Relaxed surfaces of GdNi4Au (F-43m)

Miller indices refer to the conventional cell with roughly a = 7.0 Å. A slab's termination, or an adsorbate's site, needn't be the most stable one. Unless it was free, the lattice is the bulk crystal's, which may come from another functional.

A (111) slab (2 Au, 2 Gd and 8 Ni atoms, net moment 2.9 μB), relaxed in RPBE with the first 6 atoms held:
12
Lattice="5.0116 0 0 -2.5058 4.3402 0 0 0 22.0668" pbc="T T F"
Ni 0 1.446 6.567
Ni -1.253 3.617 6.567
Ni 1.253 3.617 6.567
Au 2.506 1.447 7.992
Ni 0 2.893 8.495
Gd 0 0 9.015
Ni -1.248 2.173 10.549
Ni 1.248 2.173 10.549
Ni 0 4.335 10.549
Au 0 0 12.142
Ni 2.506 1.447 12.473
Gd 0 2.893 13.046

A (111) slab with N added as an adsorbate (2 Au, 2 Gd, 1 N and 8 Ni atoms, net moment 1.3 μB), relaxed in RPBE with the first 6 atoms held:
13
Lattice="5.0116 0 0 -2.5058 4.3402 0 0 0 22.0668" pbc="T T F"
Gd 0 2.893 6.523
Ni 2.506 1.447 7.083
Au 0 0 7.427
Ni 2.506 0.008 9.015
Ni 1.26 2.166 9.015
Ni 3.752 2.166 9.015
Gd 0 0 10.539
Ni 0 2.893 11.042
Au 2.506 1.447 11.741
Ni 0 1.51 13.108
Ni -1.198 3.585 13.108
Ni 1.198 3.585 13.108
N 0 0 13.969

A (111) slab (2 Au, 2 Gd and 8 Ni atoms, net moment 1.8 μB), relaxed in RPBE with the first 6 atoms held:
12
Lattice="5.0116 0 0 -2.5058 4.3402 0 0 0 22.0668" pbc="T T F"
Gd 0 2.893 6.523
Ni 2.506 1.447 7.083
Au 0 0 7.427
Ni 2.506 0.008 9.015
Ni 1.26 2.166 9.015
Ni 3.752 2.166 9.015
Gd 0 0 10.595
Ni 0 2.893 11.027
Au 2.506 1.447 12.483
Ni 0 1.454 13.033
Ni -1.247 3.613 13.033
Ni 1.247 3.613 13.033
